Relaxed surfaces of Ge3Zn3Co4 (I4/mmm)

Miller indices refer to the conventional cell with roughly a = 3.9 Å, c = 16.9 Å. A slab's termination, or an adsorbate's site, needn't be the most stable one. Unless it was free, the lattice is the bulk crystal's, which may come from another functional.

A (001) slab (4 Co, 3 Ge and 3 Zn atoms), relaxed in RPBE:
10
Lattice="3.9426 0 0 0 3.9426 0 0 0 20.5356" pbc="T T F"
Zn 0 0 7.136
Ge 1.971 1.971 7.121
Co 1.971 0 8.692
Co 0 1.971 8.692
Ge 0 0 10.268
Zn 1.971 1.971 10.268
Co 1.971 0 11.844
Co 0 1.971 11.844
Zn 0 0 13.4
Ge 1.971 1.971 13.414

A (001) slab with C added as an adsorbate (1 C, 8 Co, 6 Ge and 6 Zn atoms), relaxed in RPBE with the first 12 atoms held:
21
Lattice="3.9426 3.9426 0 -3.9426 3.9426 0 0 0 20.5356" pbc="T T F"
Zn 0 0 5.886
Ge -1.971 1.971 5.871
Ge 1.971 1.971 5.871
Zn 0 3.943 5.886
Co 0 1.971 7.442
Co -1.971 3.943 7.442
Co 1.971 3.943 7.442
Co 0 5.914 7.442
Ge 0 0 9.018
Zn -1.971 1.971 9.018
Zn 1.971 1.971 9.018
Ge 0 3.943 9.018
Co 1.979 3.936 10.517
Co -0.009 5.914 10.478
Co -2.091 3.967 10.71
Co 0.038 1.833 10.779
Zn 0.011 3.964 12.015
C -2.956 4.882 12.132
Ge 1.963 5.823 12.079
Ge 2.352 2.359 12.278
Zn 0.427 7.384 13.444

A (001) slab with C added as an adsorbate (1 C, 8 Co, 6 Ge and 6 Zn atoms), relaxed in RPBE with the first 12 atoms held:
21
Lattice="3.9426 3.9426 0 -3.9426 3.9426 0 0 0 20.5356" pbc="T T F"
Zn 0 0 5.886
Ge -1.971 1.971 5.871
Ge 1.971 1.971 5.871
Zn 0 3.943 5.886
Co 0 1.971 7.442
Co -1.971 3.943 7.442
Co 1.971 3.943 7.442
Co 0 5.914 7.442
Ge 0 0 9.018
Zn -1.971 1.971 9.018
Zn 1.971 1.971 9.018
Ge 0 3.943 9.018
Co 1.971 3.943 10.483
Co 0 1.971 10.555
Co 0 5.914 10.555
Co -1.971 3.943 10.739
Ge 1.971 2.026 12.011
Ge 1.971 5.859 12.011
Zn -3.907 3.943 12.309
Zn -0.035 3.943 12.309
C 1.971 3.943 12.789

A (001) slab (8 Co, 6 Ge and 6 Zn atoms), relaxed in RPBE with the first 12 atoms held:
20
Lattice="3.9426 3.9426 0 -3.9426 3.9426 0 0 0 20.5356" pbc="T T F"
Zn 0 0 5.886
Ge -1.971 1.971 5.871
Ge 1.971 1.971 5.871
Zn 0 3.943 5.886
Co 0 1.971 7.442
Co -1.971 3.943 7.442
Co 1.971 3.943 7.442
Co 0 5.914 7.442
Ge 0 0 9.018
Zn -1.971 1.971 9.018
Zn 1.971 1.971 9.018
Ge 0 3.943 9.018
Co 0.001 1.97 10.593
Co -1.971 3.942 10.591
Co 1.972 3.941 10.592
Co 0 5.913 10.591
Zn 0.001 3.943 12.145
Zn 0.002 7.881 12.147
Ge -1.97 1.97 12.163
Ge -1.971 5.912 12.164

A (001) slab with CH3 added as an adsorbate (1 C, 8 Co, 6 Ge, 3 H and 6 Zn atoms), relaxed in RPBE with the first 12 atoms held:
24
Lattice="3.9426 3.9426 0 -3.9426 3.9426 0 0 0 20.5356" pbc="T T F"
Zn 0 0 5.886
Ge -1.971 1.971 5.871
Ge 1.971 1.971 5.871
Zn 0 3.943 5.886
Co 0 1.971 7.442
Co -1.971 3.943 7.442
Co 1.971 3.943 7.442
Co 0 5.914 7.442
Ge 0 0 9.018
Zn -1.971 1.971 9.018
Zn 1.971 1.971 9.018
Ge 0 3.943 9.018
Co 0.002 1.974 10.606
Co -1.971 3.944 10.602
Co 1.971 3.941 10.609
Co -0.002 5.916 10.606
Zn -0.001 0.005 12.075
Ge 1.971 1.971 12.062
Zn 0.001 3.948 12.075
Ge -1.971 1.976 12.226
C -1.971 5.885 14.109
H 1.077 2.448 14.496
H -1.971 4.845 14.461
H -1.077 6.39 14.496

A (001) slab with CH3 added as an adsorbate (1 C, 8 Co, 6 Ge, 3 H and 6 Zn atoms), relaxed in RPBE with the first 12 atoms held:
24
Lattice="3.9426 3.9426 0 -3.9426 3.9426 0 0 0 20.5356" pbc="T T F"
Zn 0 0 5.886
Ge -1.971 1.971 5.871
Ge 1.971 1.971 5.871
Zn 0 3.943 5.886
Co 0 1.971 7.442
Co -1.971 3.943 7.442
Co 1.971 3.943 7.442
Co 0 5.914 7.442
Ge 0 0 9.018
Zn -1.971 1.971 9.018
Zn 1.971 1.971 9.018
Ge 0 3.943 9.018
Co 0 1.928 10.603
Co -2.011 3.942 10.599
Co 2.015 3.942 10.603
Co 0 5.954 10.599
Ge -1.973 1.973 12.026
Ge 1.971 1.971 12.026
Zn 0.001 3.942 12.099
Zn 0.001 0 12.632
C -3.911 3.915 14.642
H -0.661 0.723 15.047
H -2.901 4.137 15.012
H -0.268 6.869 15.015
